Relaxed crystal structures

Nb3Be3B (Imm2), relaxed in r2SCAN:
{"group": "Imm2", "cell": {"a": 3.342, "b": 3.337, "c": 14.983}, "sites": [["Nb", "2a", 0, 0, 0], ["Nb", "2a", 0, 0, 0.3745], ["Nb", "2b", 0, 0.5, 0.1808], ["Be", "2a", 0, 0, 0.5519], ["Be", "2a", 0, 0, 0.8225], ["Be", "2b", 0, 0.5, 0.745], ["B", "2b", 0, 0.5, 0.6191]]}

Nb3Be3B (Cmcm), relaxed in r2SCAN:
{"group": "Cmcm", "cell": {"a": 3.336, "b": 8.901, "c": 11.257}, "sites": [["Nb", "8f", 0, 0.2882, 0.1077], ["Nb", "4c", 0, -0.0073, 0.25], ["Be", "4a", 0, 0, 0], ["Be", "8f", 0, 0.5798, 0.1015], ["B", "4c", 0, 0.7031, 0.25]]}

Nb3NiSi3 (C2/m), relaxed in r2SCAN:
{"group": "C2/m", "cell": {"a": 9.554, "b": 3.642, "c": 12.456, "beta": 110.24}, "sites": [["Nb", "4i", 0.0094, 0, 0.3756], ["Nb", "4i", 0.1063, 0, 0.921], ["Nb", "4i", 0.2487, 0, 0.2259], ["Ni", "4i", 0.2679, 0, 0.6045], ["Si", "4i", 0.364, 0, 0.4581], ["Si", "4i", 0.3823, 0, 0.9242], ["Si", "4i", 0.467, 0, 0.7661]]}

Nb3NiSi3 (C2/m), relaxed in PBEsol:
{"group": "C2/m", "cell": {"a": 9.509, "b": 3.632, "c": 12.389, "beta": 110.15}, "sites": [["Nb", "4i", 0.0093, 0, 0.3757], ["Nb", "4i", 0.1067, 0, 0.9214], ["Nb", "4i", 0.2478, 0, 0.2257], ["Ni", "4i", 0.2683, 0, 0.6056], ["Si", "4i", 0.3636, 0, 0.4579], ["Si", "4i", 0.3816, 0, 0.9242], ["Si", "4i", 0.469, 0, 0.7666]]}

Nb3SbTe3 (P63/m), relaxed in r2SCAN:
{"group": "P6_3/m", "cell": {"a": 10.637, "c": 3.722}, "sites": [["Nb", "6h", 0.4926, 0.1107, 0.25], ["Sb", "2c", "1/3", "2/3", 0.25], ["Te", "6h", 0.336, 0.2763, 0.25]]}

Nb3Co3C (Fd-3m), relaxed in PBEsol:
{"group": "Fd-3m", "origin": 2, "cell": {"a": 11.197}, "sites": [["Nb", "48f", 0.4245, 0.125, 0.125], ["Co", "16c", 0, 0, 0], ["Co", "32e", 0.2021, 0.2021, 0.2021], ["C", "16d", 0.5, 0.5, 0.5]]}

Nb3Be3C (Fd-3m), relaxed in r2SCAN:
{"group": "Fd-3m", "origin": 2, "cell": {"a": 11.252}, "sites": [["Nb", "48f", 0.435, 0.125, 0.125], ["Be", "16c", 0, 0, 0], ["Be", "32e", 0.2013, 0.2013, 0.2013], ["C", "16d", 0.5, 0.5, 0.5]]}

Nb3Be3B (Fd-3m), relaxed in r2SCAN:
{"group": "Fd-3m", "origin": 2, "cell": {"a": 11.283}, "sites": [["Nb", "48f", 0.4138, 0.125, 0.125], ["Be", "16c", 0, 0, 0], ["Be", "32e", 0.1989, 0.1989, 0.1989], ["B", "16d", 0.5, 0.5, 0.5]]}
